Relaxed structures from a DFT study of an O vacancy near the interface of amorphous SiO2 on amorphous InGaZnO4 (model 2)

They can include metastable forms and reference structures, such as a clean host or a free molecule. Learned potentials proposed many of the starting structures, and made any amorphous part.

A periodic cell (Ga20In20O149Si35Zn20, charge +1, net moment 1 μB), relaxed in r2SCAN:
244
Lattice="11 0 0 0 11 0 0 0 26.7144" pbc="T T T"
In 8.398 5.8 0.081
In 10.989 9.042 0.059
Zn 9.021 1.174 0.232
O 6.986 1.468 0.166
O 3.529 9.054 0.166
O 7.246 3.969 0.54
Zn 10.729 3.529 0.602
O 6.701 6.914 0.738
O 6.791 9.493 0.897
Zn 5.886 0.177 0.958
O 9.736 10.557 0.985
Ga 2.54 10.524 1.102
Zn 2.656 7.57 1.24
O 9.725 7.82 1.29
Zn 2.357 2.554 1.71
O 3.944 6.239 1.687
O 4.221 0.071 1.781
O 9.553 2.428 1.803
O 1.431 9.184 1.812
O 1.025 4.089 2.004
O 9.076 5.341 2.092
O 1.614 0.856 2.155
Zn 10.701 6.566 2.337
In 8.482 9.241 2.251
Zn 10.562 0.728 2.434
In 7.89 3.452 2.574
In 5.708 6.667 2.576
O 1.471 6.839 2.948
O 3.496 3.317 2.999
In 2.817 5.245 3.173
O 6.6 2.02 3.358
O 7.452 7.653 3.442
Ga 4.551 10.268 3.441
O 8.933 10.825 3.531
O 6.743 5.08 3.629
Ga 1.611 8.6 3.629
O 3.519 8.762 3.696
O 6.351 10.2 3.737
In 0.041 3.605 3.759
Ga 8.481 6.005 3.82
Zn 4.814 2.396 4.005
Zn 1.91 0.838 4.234
O 0.159 1.648 4.263
Ga 7.36 0.671 4.396
O 9.144 4.089 4.401
O 4.419 6.257 4.416
O 10.043 6.769 4.427
O 3.843 0.632 4.47
O 0.899 10.023 4.613
Zn 10.084 0.114 5.14
O 1.522 4.642 5.078
Zn 6.862 8.695 5.083
Ga 5.727 5.153 5.305
Ga 3.701 7.72 5.439
O 1.778 7.786 5.539
O 8.614 1.35 5.633
O 4.576 3.643 5.606
O 5.01 9.021 5.945
Ga 2.762 3.622 6.112
In 0.247 6.331 6.079
O 6.637 6.747 6.115
O 8.276 9.584 6.08
O 6.149 0.965 6.213
O 2.372 1.804 6.294
In 9.021 3.249 6.388
O 7.047 4.245 6.381
Ga 1.067 9.485 6.448
In 4.272 0.076 6.477
O 10.972 10.98 6.94
O 3.953 6.701 7.042
O 9.547 5.32 7.131
Zn 6.107 2.709 7.171
O 2.667 9.881 7.249
Zn 7.828 0.404 7.251
Ga 7.728 5.808 7.299
Ga 0.89 1.493 7.402
O 10.856 3.009 7.426
O 10.844 8.321 7.424
Zn 5.558 7.767 7.459
Ga 9.032 8.843 7.534
O 2.783 4.126 7.879
O 8.014 2.285 8.111
O 1.046 6.11 8.176
Ga 2.947 5.949 8.348
O 8.187 7.422 8.356
O 4.369 0.608 8.551
Zn 10.934 4.538 8.606
O 8.364 10.148 8.748
Zn 3.324 2.538 8.87
O 5.379 3.069 8.92
O 7.171 5.25 9.046
O 5.408 8.762 9.022
O 1.651 1.478 9.098
In 3.513 9.692 9.142
Ga 0.62 7.805 9.193
O 2.538 7.744 9.567
Ga 8.554 2.729 9.783
Ga 5.612 4.647 9.838
O 4.115 5.733 9.835
Ga 8.681 6.178 9.809
Zn 9.844 10.594 9.948
O 0.486 9.571 9.982
O 9.891 1.524 10.208
O 9.471 4.392 10.164
O 10.306 7.06 10.245
In 7.07 8.995 10.191
In 5.273 1.274 10.31
Ga 0.633 2.014 10.502
O 3.849 2.735 10.871
O 1.057 3.8 10.875
O 7.27 2.146 11.05
O 3.463 10.601 11.027
Ga 3.586 7.091 11.127
O 7.831 7.166 11.145
O 6.1 10.609 11.301
O 8.756 9.743 11.473
Ga 2.753 3.911 11.667
O 6.029 4.822 11.7
In 1.528 10.099 11.7
O 5.183 7.915 11.81
Zn 10.612 4.672 11.916
O 0.882 1.079 12.05
In 9.645 7.941 12.214
O 2.964 5.682 12.274
O 2.645 8.286 12.309
In 7.688 0.415 12.354
Zn 6.364 3.235 12.502
In 6.527 6.597 12.686
In 4.359 9.697 12.728
O 10.74 6.287 12.881
Zn 1.423 7.057 13.229
O 0.281 9.05 13.295
O 2.701 3.359 13.428
O 6.177 1.749 13.509
O 10.45 3.41 13.647
O 8.142 7.45 13.789
O 2.374 10.582 13.771
O 8.912 0.63 13.884
In 1.094 1.98 13.868
O 5.539 10.413 14.237
In 3.429 5.062 14.312
O 5.293 6.185 14.399
Si 1.117 9.855 14.47
Si 5.586 0.924 14.796
Si 9.439 4.01 14.774
O 0.131 0.038 15.012
O 2.164 6.503 15.112
Si 9.494 10.888 15.155
O 4.143 1.496 15.262
Si 8.215 7.968 15.331
O 9.022 9.357 15.316
O 8.358 2.987 15.427
O 4.067 8.2 15.627
O 1.656 2.471 15.725
Si 5.331 7.192 15.718
O 1.488 8.926 15.724
O 6.667 8.058 15.817
O 10.154 4.763 16.036
O 6.584 1.146 16.06
Si 2.551 7.772 16.075
Si 3.171 2.397 16.169
O 3.909 3.956 16.169
O 8.96 7.01 16.367
O 9.136 0.677 16.51
Si 7.991 1.809 16.505
O 5.116 6.18 16.955
Si 9.512 5.739 17.183
Si 4.684 4.708 17.45
O 3.164 1.958 17.704
O 2.549 7.55 17.656
O 5.963 3.868 17.871
O 8.005 2.386 18.007
O 8.304 5.018 17.973
O 10.586 6.239 18.266
O 0.742 0.812 18.435
Si 7.436 3.788 18.555
O 3.657 4.813 18.659
Si 2.013 1.794 18.827
Si 2.612 7.941 19.232
O 1.404 3.219 19.289
O 9.867 9.792 19.296
O 3.027 9.478 19.488
Si 10.856 0.071 19.594
Si 10.899 6.59 19.824
O 1.184 7.559 19.858
O 2.889 1.105 20.004
O 3.704 7.045 19.994
O 7.389 3.802 20.16
Si 3.835 5.454 20.151
O 9.932 1.162 20.381
O 9.731 7.465 20.537
O 0.162 5.176 20.586
O 0.97 10.512 20.641
Si 2.567 10.622 20.555
Si 1.292 4.013 20.7
O 5.307 5.232 20.693
Si 9.304 9.024 20.661
O 2.698 4.755 21.049
O 7.709 9.081 21
Si 6.511 4.428 21.38
Si 9.394 0.63 21.827
O 1.025 2.877 21.816
O 7.772 0.573 21.927
O 9.833 10.024 21.88
O 3.19 10.5 22.009
O 7.364 5.46 22.247
O 5.85 3.253 22.261
O 5.649 9.904 22.339
Si 7.239 10.045 22.252
O 10.04 1.567 22.968
Si 4.398 10.629 23.049
Si 0.475 2.289 23.208
O 4.868 1.122 23.423
O 9.63 5.003 23.408
O 8.797 7.418 23.368
Si 8.263 5.886 23.52
Si 5.299 2.651 23.634
O 7.84 9.755 23.739
O 1.388 1.229 24.044
O 3.947 3.391 24.199
O 0.493 3.506 24.256
O 0.941 6.034 24.285
Si 8.867 8.675 24.389
O 3.882 9.934 24.401
Si 10.784 4.918 24.508
O 6.458 2.846 24.763
O 3.215 7.362 24.819
O 10.309 9.173 24.838
O 7.552 5.636 24.919
Si 2.052 6.393 25.405
O 5.582 8.332 25.448
Si 3.999 8.67 25.387
Si 1.209 1.277 25.668
Si 3.46 3.545 25.731
O 8.163 8.181 25.798
O 2.741 4.976 25.935
O 10.235 4.935 26.057
O 10.789 1.844 26.207
O 2.385 2.373 26.27
O 1.532 10.814 26.268
Si 6.368 2.928 26.383
Si 6.735 8.259 26.543
O 1.293 7.165 26.607
O 4.761 3.2 26.685

A periodic cell (Ga20In20O149Si35Zn20, charge +2), relaxed in r2SCAN:
244
Lattice="11 0 0 0 11 0 0 0 26.7144" pbc="T T T"
O 4.752 3.183 0.004
In 10.99 9.025 0.047
In 8.395 5.792 0.063
Zn 9.025 1.167 0.228
O 6.999 1.464 0.188
O 3.55 9.01 0.197
O 7.247 3.96 0.547
Zn 10.747 3.523 0.576
O 6.68 6.883 0.735
Zn 5.885 0.146 0.907
O 6.793 9.468 0.886
O 9.731 10.544 0.967
Ga 2.549 10.489 1.09
Zn 2.656 7.534 1.243
O 9.734 7.817 1.288
Zn 2.372 2.523 1.696
O 3.946 6.195 1.684
O 4.228 0.066 1.758
O 9.601 2.427 1.835
O 1.437 9.167 1.815
O 1.055 4.075 1.972
O 1.613 0.827 2.14
O 9.094 5.333 2.067
In 8.489 9.229 2.234
Zn 10.72 6.563 2.31
Zn 10.58 0.689 2.413
In 7.903 3.445 2.556
In 5.701 6.655 2.572
O 1.482 6.822 2.952
O 3.443 3.251 3.073
In 2.808 5.208 3.144
O 6.629 2.01 3.359
O 7.455 7.641 3.42
Ga 4.582 10.242 3.401
O 8.97 10.809 3.517
O 6.758 5.073 3.609
Ga 1.649 8.583 3.618
In 0.027 3.55 3.686
O 3.562 8.732 3.683
O 6.379 10.185 3.727
Ga 8.498 6.005 3.781
Zn 4.845 2.362 3.992
Zn 1.95 0.805 4.174
O 0.219 1.633 4.306
Ga 7.396 0.651 4.372
O 9.158 4.083 4.367
O 4.419 6.22 4.426
O 10.045 6.793 4.393
O 3.868 0.59 4.451
O 0.941 10.002 4.611
O 1.515 4.635 5.024
Zn 10.121 0.088 5.123
Zn 6.901 8.672 5.065
Ga 5.759 5.135 5.277
Ga 3.739 7.687 5.444
O 1.822 7.772 5.535
O 8.643 1.321 5.619
O 4.623 3.622 5.589
O 5.051 8.987 5.938
Ga 2.787 3.634 6.003
In 0.285 6.328 5.998
O 6.657 6.743 6.094
O 8.304 9.575 6.065
O 6.174 0.953 6.204
O 2.483 1.81 6.331
In 9.023 3.23 6.331
In 4.332 0.003 6.433
O 7.074 4.239 6.361
Ga 1.117 9.471 6.441
O 0.014 10.962 6.929
O 9.578 5.325 7.034
O 3.988 6.73 7.096
Zn 7.851 0.403 7.237
Zn 6.125 2.707 7.155
Ga 0.917 1.495 7.319
O 10.873 2.994 7.331
Ga 7.763 5.808 7.251
O 2.711 9.862 7.258
O 10.894 8.319 7.426
Zn 5.614 7.765 7.471
Ga 9.091 8.852 7.507
O 2.799 4.116 7.781
O 7.994 2.301 8.09
O 1.096 6.119 8.158
Ga 2.977 5.883 8.335
O 8.262 7.412 8.316
Zn 10.908 4.567 8.424
O 4.431 0.564 8.524
Zn 3.408 2.405 8.492
O 8.436 10.159 8.728
O 5.301 3.051 8.899
O 1.737 1.525 9.004
O 7.129 5.293 8.992
O 5.477 8.787 9.026
In 3.557 9.666 9.146
Ga 0.66 7.791 9.181
O 2.573 7.767 9.652
Ga 8.564 2.732 9.763
Ga 5.611 4.634 9.822
Ga 8.656 6.189 9.769
O 4.03 5.622 9.903
Zn 9.925 10.647 9.93
O 9.512 4.417 10.008
O 0.493 9.509 10.034
O 9.966 1.584 10.075
O 10.394 6.917 10.237
In 7.157 9.066 10.171
In 5.284 1.23 10.295
Ga 0.692 2.114 10.355
O 1.248 3.846 10.843
O 7.309 2.091 11.035
O 3.523 10.641 11.03
O 7.897 7.246 11.105
Ga 3.585 7.117 11.172
O 4.285 2.825 11.274
Zn 10.928 5.193 11.377
O 6.165 10.598 11.365
O 8.84 9.829 11.46
O 6.21 4.827 11.616
Ga 2.93 3.987 11.652
In 1.578 10.091 11.728
O 0.936 1.069 11.81
O 5.218 7.882 11.779
In 9.662 8.015 12.245
O 3.011 5.741 12.334
In 7.757 0.475 12.44
Zn 5.989 3.151 12.36
O 2.749 8.407 12.434
In 6.561 6.565 12.631
In 4.55 9.713 12.66
O 10.854 6.386 12.82
Zn 1.453 7.219 13.367
O 0.312 9.1 13.352
O 6.202 1.761 13.53
O 2.781 3.424 13.462
In 1.371 1.913 13.604
O 8.184 7.285 13.738
O 2.064 10.933 13.893
O 10.695 3.041 14.051
O 8.457 10.806 14.181
In 3.448 5.131 14.367
O 5.362 6.103 14.412
O 5.332 10.491 14.364
Si 0.977 9.964 14.601
Si 5.548 1.015 14.839
O 2.213 6.591 15.146
O 4.066 1.625 15.297
Si 8.363 7.463 15.349
O 10.83 10.832 15.326
Si 9.275 10.319 15.449
Si 10.686 3.013 15.648
O 9.351 8.702 15.59
O 4.244 8.139 15.7
O 1.715 9.05 15.693
O 1.411 2.445 15.793
Si 5.441 7.054 15.776
O 6.865 7.753 15.921
O 6.631 1.353 16.009
O 8.969 6.158 16.042
O 9.334 2.223 16.106
Si 2.686 7.846 16.101
Si 3.018 2.424 16.228
O 3.702 3.973 16.273
O 10.728 4.34 16.564
Si 8.076 1.384 16.771
O 8.632 10.872 16.827
O 5.117 6.047 16.988
Si 9.625 5.322 17.261
Si 4.657 4.604 17.522
O 2.999 1.873 17.709
O 2.596 7.591 17.67
O 5.936 3.711 17.838
O 8.437 4.52 17.983
O 7.817 1.987 18.241
O 10.34 6.29 18.324
O 0.625 0.806 18.512
Si 7.367 3.491 18.606
O 3.685 4.728 18.767
Si 1.914 1.76 18.906
O 1.354 3.213 19.32
Si 2.569 7.929 19.257
O 9.803 9.762 19.389
O 2.977 9.459 19.556
Si 10.775 0.041 19.689
O 1.108 7.541 19.792
Si 10.808 6.593 19.851
O 3.627 7.012 20.037
O 2.823 1.083 20.051
O 7.255 3.697 20.186
Si 3.796 5.431 20.237
O 9.863 1.142 20.472
O 0.108 5.17 20.58
Si 2.511 10.599 20.619
Si 1.231 4.009 20.736
O 9.701 7.457 20.655
O 0.915 10.494 20.709
O 5.259 5.255 20.816
Si 9.246 9.004 20.757
O 2.635 4.736 21.11
O 7.652 9.062 21.078
Si 6.46 4.383 21.42
O 0.941 2.86 21.831
Si 9.328 0.617 21.922
O 7.708 0.556 22.023
O 9.776 10.012 21.97
O 3.136 10.499 22.069
O 7.39 5.382 22.239
O 5.795 3.21 22.294
Si 7.179 10.023 22.327
O 5.589 9.878 22.399
O 9.988 1.559 23.051
Si 4.346 10.611 23.106
Si 0.436 2.274 23.241
O 9.652 4.994 23.403
O 8.764 7.391 23.371
O 4.822 1.095 23.499
Si 8.265 5.844 23.514
Si 5.265 2.623 23.675
O 7.785 9.716 23.809
O 1.371 1.209 24.05
O 3.924 3.385 24.231
O 0.5 3.491 24.288
O 0.957 6.018 24.287
Si 8.846 8.636 24.403
Si 10.795 4.911 24.512
O 3.828 9.908 24.452
O 6.437 2.824 24.787
O 3.233 7.316 24.849
O 10.29 9.141 24.836
O 7.551 5.579 24.909
Si 2.051 6.365 25.423
O 5.588 8.321 25.438
Si 4 8.633 25.408
Si 1.207 1.246 25.674
Si 3.449 3.525 25.762
O 8.167 8.11 25.816
O 2.715 4.945 25.979
O 10.239 4.936 26.057
O 10.792 1.82 26.219
O 2.387 2.333 26.287
O 1.529 10.778 26.266
Si 6.361 2.917 26.401
Si 6.73 8.227 26.542
O 1.288 7.149 26.615

A periodic cell (Ga20In20O149Si35Zn20, charge +1, net moment 1 μB), relaxed in r2SCAN:
244
Lattice="11 0 0 0 11 0 0 0 26.7144" pbc="T T T"
In 0.017 9.02 0.038
O 7.017 1.455 0.142
In 8.416 5.796 0.059
Zn 9.046 1.152 0.209
O 3.564 9.011 0.176
O 7.263 3.96 0.523
Zn 10.749 3.512 0.58
O 6.695 6.89 0.715
Zn 5.921 0.164 0.935
O 6.827 9.478 0.868
O 9.764 10.533 0.951
Ga 2.568 10.496 1.084
Zn 2.677 7.538 1.242
O 9.751 7.796 1.259
O 4.254 0.049 1.748
Zn 2.378 2.527 1.694
O 3.965 6.199 1.678
O 9.578 2.406 1.776
O 1.456 9.164 1.801
O 1.053 4.066 1.976
O 1.643 0.827 2.128
O 9.1 5.323 2.054
In 8.513 9.211 2.224
Zn 10.73 6.55 2.311
Zn 10.59 0.7 2.404
In 7.912 3.43 2.54
In 5.72 6.652 2.564
O 1.498 6.821 2.935
O 3.503 3.276 3.005
In 2.832 5.212 3.154
O 6.63 1.981 3.309
O 7.475 7.625 3.409
Ga 4.589 10.225 3.397
O 8.966 10.795 3.493
O 6.76 5.059 3.599
Ga 1.663 8.579 3.614
In 0.063 3.568 3.727
O 3.572 8.715 3.671
O 6.386 10.157 3.713
Ga 8.507 5.985 3.777
Zn 4.849 2.348 3.968
Zn 1.947 0.817 4.208
O 0.179 1.611 4.222
O 9.16 4.075 4.344
O 3.888 0.583 4.432
Ga 7.391 0.636 4.355
O 4.426 6.217 4.428
O 10.067 6.765 4.375
O 0.948 9.995 4.602
O 1.55 4.626 5.026
Zn 10.111 0.069 5.105
Zn 6.903 8.659 5.064
Ga 5.758 5.128 5.273
Ga 3.742 7.674 5.458
O 1.834 7.764 5.53
O 8.646 1.323 5.581
O 4.626 3.598 5.577
O 5.045 8.977 5.941
Ga 2.795 3.585 6.03
In 0.285 6.328 6.012
O 8.328 9.566 6.033
O 6.657 6.751 6.085
O 6.183 0.94 6.165
O 2.396 1.77 6.189
In 9.021 3.233 6.314
In 4.326 0.014 6.431
O 7.069 4.252 6.357
Ga 1.119 9.473 6.438
O 0.004 10.959 6.91
O 9.561 5.326 7.033
Zn 6.112 2.7 7.111
O 3.998 6.684 7.115
Zn 7.864 0.408 7.211
Ga 0.914 1.496 7.302
O 10.89 3.014 7.281
Ga 7.748 5.815 7.258
O 2.713 9.86 7.254
O 10.901 8.308 7.413
Zn 5.61 7.758 7.477
Ga 9.1 8.858 7.493
O 2.81 4.057 7.803
O 8.01 2.305 8.033
O 1.088 6.103 8.149
Ga 2.955 5.844 8.333
O 8.27 7.421 8.312
Zn 10.889 4.552 8.441
O 4.448 0.58 8.509
Zn 3.426 2.446 8.749
O 8.432 10.164 8.702
O 5.378 3.065 8.878
O 1.728 1.511 8.972
O 7.074 5.364 9.02
O 5.471 8.773 9.032
In 3.563 9.688 9.149
Ga 0.664 7.79 9.183
O 2.587 7.742 9.644
Ga 8.582 2.718 9.711
Ga 8.664 6.202 9.761
Ga 5.628 4.605 9.855
Zn 9.933 10.641 9.899
O 9.994 1.58 9.993
O 9.478 4.426 9.986
O 3.892 5.454 9.985
O 0.52 9.522 10.001
In 5.438 1.236 10.221
O 10.393 6.93 10.245
In 7.162 9.054 10.163
Ga 0.699 2.13 10.328
O 1.164 3.903 10.784
O 7.344 2.033 10.92
O 3.906 2.663 10.948
O 3.526 10.617 11.034
O 7.864 7.202 11.114
Ga 3.498 7.205 11.232
Ga 2.927 4.219 11.324
Zn 10.874 5.22 11.428
O 8.843 9.829 11.43
O 6.177 10.569 11.37
O 5.914 4.675 11.722
In 1.575 10.14 11.71
O 0.916 1.118 11.809
O 5.176 7.83 11.802
O 2.788 5.832 12.317
In 9.609 8.046 12.258
In 7.762 0.552 12.376
Zn 5.123 3.091 12.532
O 2.727 8.472 12.493
In 6.524 6.459 12.599
In 4.583 9.726 12.665
O 10.773 6.431 12.864
O 3.18 3.457 13.29
O 6.082 1.776 13.423
Zn 1.374 7.293 13.38
O 0.317 9.184 13.35
In 1.591 2.05 13.479
O 8.103 7.306 13.73
O 2.105 0.03 13.88
O 10.901 3.212 13.934
O 8.49 10.935 14.124
In 3.422 5.236 14.304
O 5.343 6.157 14.434
O 5.373 10.491 14.397
Si 1.009 10.063 14.574
Si 5.578 1.035 14.797
O 2.183 6.653 15.152
O 4.106 1.649 15.299
Si 8.34 7.522 15.323
O 10.853 10.903 15.309
Si 9.297 10.402 15.38
Si 10.783 3.118 15.526
O 9.312 8.785 15.512
O 1.495 2.534 15.704
O 4.235 8.198 15.712
O 1.734 9.14 15.676
Si 5.43 7.112 15.787
O 6.703 1.472 15.9
O 9.409 2.325 15.939
O 9.023 6.254 16.024
O 6.865 7.785 15.964
Si 2.672 7.914 16.088
Si 3.071 2.473 16.211
O 3.739 4.019 16.257
O 10.786 4.416 16.492
Si 8.154 1.502 16.648
O 8.676 10.983 16.758
O 5.086 6.131 17.02
Si 9.702 5.403 17.214
Si 4.696 4.651 17.491
O 3.004 1.903 17.683
O 6.021 3.8 17.743
O 2.554 7.652 17.658
O 8.52 4.629 17.982
O 7.921 2.102 18.126
O 10.452 6.344 18.281
O 0.641 0.837 18.488
Si 7.433 3.58 18.538
O 3.764 4.684 18.777
Si 1.929 1.79 18.881
Si 2.595 7.955 19.247
O 1.369 3.242 19.302
O 9.826 9.784 19.358
O 3.017 9.479 19.562
Si 10.793 0.067 19.66
Si 10.852 6.622 19.832
O 1.157 7.564 19.846
O 2.842 1.111 20.024
O 3.676 7.015 19.967
O 7.257 3.737 20.121
Si 3.831 5.44 20.219
O 9.876 1.16 20.448
O 0.117 5.189 20.559
O 9.718 7.476 20.609
Si 2.534 10.63 20.602
Si 1.246 4.035 20.719
Si 9.268 9.023 20.723
O 0.937 10.522 20.68
O 5.273 5.286 20.856
O 7.674 9.08 21.048
O 2.646 4.774 21.084
Si 6.488 4.389 21.393
O 0.964 2.882 21.813
Si 9.352 0.629 21.9
O 9.802 10.026 21.939
O 7.731 0.566 22.006
O 3.16 10.543 22.052
O 7.439 5.363 22.218
O 5.837 3.196 22.255
Si 7.202 10.031 22.306
O 5.612 9.886 22.375
O 10.015 1.572 23.026
Si 4.372 10.622 23.091
Si 0.465 2.284 23.224
O 8.785 7.392 23.344
O 9.691 4.999 23.392
O 4.866 1.097 23.491
Si 8.299 5.842 23.498
Si 5.303 2.631 23.648
O 7.815 9.718 23.78
O 1.394 1.211 24.024
O 3.958 3.39 24.198
O 0.534 3.497 24.272
O 0.987 6.021 24.275
Si 8.87 8.633 24.384
O 3.845 9.906 24.424
Si 10.826 4.914 24.508
O 6.477 2.844 24.753
O 3.264 7.318 24.825
O 10.315 9.131 24.819
O 7.585 5.583 24.892
Si 2.086 6.367 25.408
O 5.611 8.338 25.42
Si 4.022 8.639 25.393
Si 1.233 1.247 25.654
Si 3.477 3.521 25.733
O 8.183 8.114 25.792
O 2.753 4.946 25.952
O 10.265 4.934 26.048
O 10.816 1.819 26.19
O 1.558 10.78 26.244
O 2.411 2.336 26.255
Si 6.39 2.915 26.372
Si 6.751 8.237 26.529
O 1.321 7.149 26.597
O 4.781 3.173 26.68

A periodic cell (Ga20In20O149Si35Zn20, charge +1, net moment 1 μB), relaxed in r2SCAN:
244
Lattice="11 0 0 0 11 0 0 0 26.7144" pbc="T T T"
O 4.749 3.154 0.007
In 0.014 9.029 0.029
Zn 9.016 1.164 0.224
O 6.988 1.42 0.168
O 3.576 9.02 0.193
O 7.24 3.923 0.506
Zn 10.733 3.523 0.595
O 6.664 6.849 0.692
O 6.864 9.447 0.845
Zn 5.909 0.098 0.936
O 9.768 10.553 0.932
Ga 2.567 10.507 1.108
Zn 2.679 7.558 1.26
O 9.783 7.846 1.29
Zn 2.36 2.555 1.726
O 3.976 6.22 1.68
O 4.248 0.064 1.767
O 9.558 2.419 1.77
O 1.46 9.18 1.815
O 1.034 4.099 1.984
O 9.078 5.355 2.007
O 1.64 0.846 2.142
In 8.543 9.247 2.225
Zn 10.761 6.546 2.258
Zn 10.596 0.737 2.4
In 7.924 3.475 2.543
In 5.732 6.684 2.566
O 1.514 6.843 2.942
O 3.48 3.301 3.04
In 2.859 5.252 3.173
O 6.635 2.048 3.326
O 7.485 7.672 3.388
Ga 4.6 10.277 3.433
O 8.986 10.859 3.466
O 6.786 5.109 3.609
Ga 1.665 8.61 3.622
Ga 8.531 6.04 3.741
O 3.584 8.762 3.67
O 6.41 10.221 3.687
In 0.102 3.617 3.769
Zn 4.861 2.404 3.993
Zn 1.964 0.866 4.221
O 0.193 1.656 4.235
Ga 7.42 0.695 4.329
O 9.186 4.131 4.33
O 10.099 6.794 4.341
O 4.467 6.282 4.416
O 3.906 0.634 4.46
O 0.955 10.046 4.6
O 1.584 4.687 5.037
Zn 6.929 8.718 5.046
Zn 10.111 0.104 5.107
Ga 5.787 5.201 5.288
Ga 3.777 7.754 5.436
O 1.864 7.827 5.514
O 8.658 1.389 5.563
O 4.653 3.672 5.575
O 5.079 9.069 5.923
O 8.407 9.604 5.947
In 0.32 6.395 5.989
Ga 2.833 3.654 6.053
O 6.7 6.842 6.09
O 6.196 1.024 6.194
O 2.414 1.844 6.177
In 9.027 3.316 6.298
O 7.084 4.337 6.383
Ga 1.15 9.548 6.432
In 4.348 0.113 6.482
O 0.028 0.031 6.913
O 9.581 5.438 7.024
O 4.049 6.751 7.058
Zn 7.879 0.508 7.2
Zn 6.135 2.775 7.166
O 10.915 3.123 7.235
O 2.751 9.912 7.242
Ga 0.921 1.591 7.275
Ga 7.78 5.912 7.271
O 10.932 8.367 7.373
Ga 9.138 8.93 7.437
Zn 5.624 7.848 7.468
O 2.887 4.134 7.816
O 8.054 2.392 8.009
O 1.16 6.156 8.071
Ga 3.038 5.93 8.32
Zn 10.898 4.658 8.422
O 8.284 7.564 8.356
O 4.474 0.635 8.586
O 8.5 10.274 8.611
Zn 3.448 2.548 8.819
O 1.725 1.583 8.935
O 5.452 3.108 8.938
O 7.153 5.465 9.017
O 5.507 8.836 9.042
Ga 0.731 7.829 9.128
In 3.577 9.742 9.149
O 2.648 7.764 9.586
Ga 8.61 2.783 9.687
Zn 10.097 10.686 9.73
Ga 5.685 4.688 9.816
Ga 8.719 6.297 9.79
O 10.01 1.624 9.943
O 4.093 5.656 9.897
O 0.707 9.598 9.881
O 9.499 4.472 9.972
O 10.486 6.906 10.127
In 7.28 9.109 10.063
Ga 0.715 2.163 10.313
In 5.306 1.261 10.45
O 3.775 2.688 10.821
O 7.351 2.138 10.919
O 1.15 3.902 10.868
Ga 3.613 7.136 11.139
O 3.611 10.668 11.064
O 7.958 7.294 11.187
O 9.052 9.8 11.221
Zn 10.9 5.298 11.367
O 6.344 10.588 11.374
Ga 2.885 4.028 11.595
O 6.165 4.776 11.658
In 1.629 10.121 11.712
O 0.896 1.066 11.752
O 5.245 7.834 11.787
O 2.961 5.773 12.291
In 8.125 0.372 12.356
Zn 6.594 3.134 12.407
O 2.787 8.44 12.385
In 9.536 8.164 12.511
In 6.579 6.531 12.634
In 4.701 9.702 12.597
O 10.794 6.494 12.805
O 5.524 1.914 13.234
Zn 1.458 7.251 13.271
O 0.373 9.116 13.328
O 2.8 3.436 13.405
In 1.345 1.987 13.504
O 1.967 0.038 13.934
O 8.18 7.014 13.876
O 8.558 9.874 13.871
O 10.681 3.095 14.039
In 3.432 5.14 14.317
O 5.356 10.537 14.318
O 5.326 6.104 14.417
Si 5.404 1.113 14.628
Si 0.942 9.996 14.602
O 2.203 6.625 15.081
O 10.665 10.672 15.324
O 3.987 1.553 15.363
Si 9.187 9.966 15.358
O 6.695 1.583 15.549
Si 8.303 7.241 15.48
Si 10.691 2.974 15.631
O 4.226 8.17 15.696
O 1.72 9.104 15.688
O 1.361 2.402 15.77
Si 5.383 7.047 15.78
O 9.361 8.412 15.824
O 6.824 7.693 15.989
O 9.364 2.129 16.067
Si 2.66 7.866 16.054
Si 2.955 2.406 16.225
O 3.643 3.954 16.249
O 8.749 5.899 16.221
Si 7.992 1.345 16.509
O 8.322 10.768 16.452
O 10.726 4.265 16.602
O 4.991 6.053 16.986
Si 9.601 5.154 17.372
Si 4.636 4.569 17.471
O 2.537 7.568 17.619
O 2.94 1.904 17.724
O 5.985 3.74 17.672
O 7.634 1.808 18.021
O 8.562 4.246 18.187
O 10.309 6.195 18.368
O 0.579 0.829 18.513
Si 7.306 3.307 18.54
O 3.752 4.601 18.789
Si 1.873 1.77 18.919
Si 2.555 7.89 19.203
O 1.325 3.222 19.353
O 9.752 9.783 19.366
O 2.963 9.421 19.515
Si 10.744 0.044 19.683
O 1.103 7.51 19.772
Si 10.804 6.567 19.869
O 3.63 6.958 19.944
O 2.786 1.056 20.043
O 7.048 3.435 20.115
Si 3.829 5.391 20.214
O 9.847 1.141 20.49
O 9.699 7.467 20.637
Si 2.491 10.556 20.579
O 0.125 5.178 20.651
Si 9.23 9.007 20.739
O 0.893 10.45 20.666
Si 1.245 4.011 20.773
O 5.293 5.266 20.821
O 2.665 4.724 21.11
O 7.64 9.065 21.073
Si 6.434 4.273 21.366
Si 9.333 0.604 21.946
O 0.967 2.847 21.854
O 9.778 10 21.957
O 3.128 10.43 22.022
O 7.714 0.54 22.072
O 7.503 5.191 22.119
O 5.71 3.186 22.295
Si 7.181 10.001 22.348
O 5.592 9.869 22.419
O 10.009 1.544 23.065
Si 4.311 10.575 23.089
Si 0.46 2.259 23.263
O 8.72 7.315 23.302
O 9.719 4.968 23.374
Si 8.286 5.743 23.431
O 4.737 1.072 23.479
Si 5.206 2.59 23.678
O 7.808 9.649 23.806
O 1.387 1.185 24.062
O 3.887 3.371 24.247
O 0.542 3.48 24.303
O 0.995 6.005 24.3
Si 8.857 8.534 24.367
O 3.786 9.86 24.421
Si 10.83 4.899 24.513
O 6.397 2.756 24.77
O 7.543 5.466 24.808
O 10.307 9.015 24.801
O 3.277 7.276 24.879
O 5.614 8.352 25.417
Si 4.017 8.62 25.412
Si 2.077 6.349 25.451
Si 1.211 1.235 25.689
Si 3.439 3.505 25.787
O 8.177 7.99 25.775
O 2.716 4.927 26.019
O 10.238 4.929 26.041
O 10.795 1.819 26.205
O 2.384 2.317 26.304
O 1.537 10.764 26.271
Si 6.348 2.866 26.389
Si 6.754 8.201 26.52
O 1.31 7.148 26.626
In 8.35 5.729 26.703
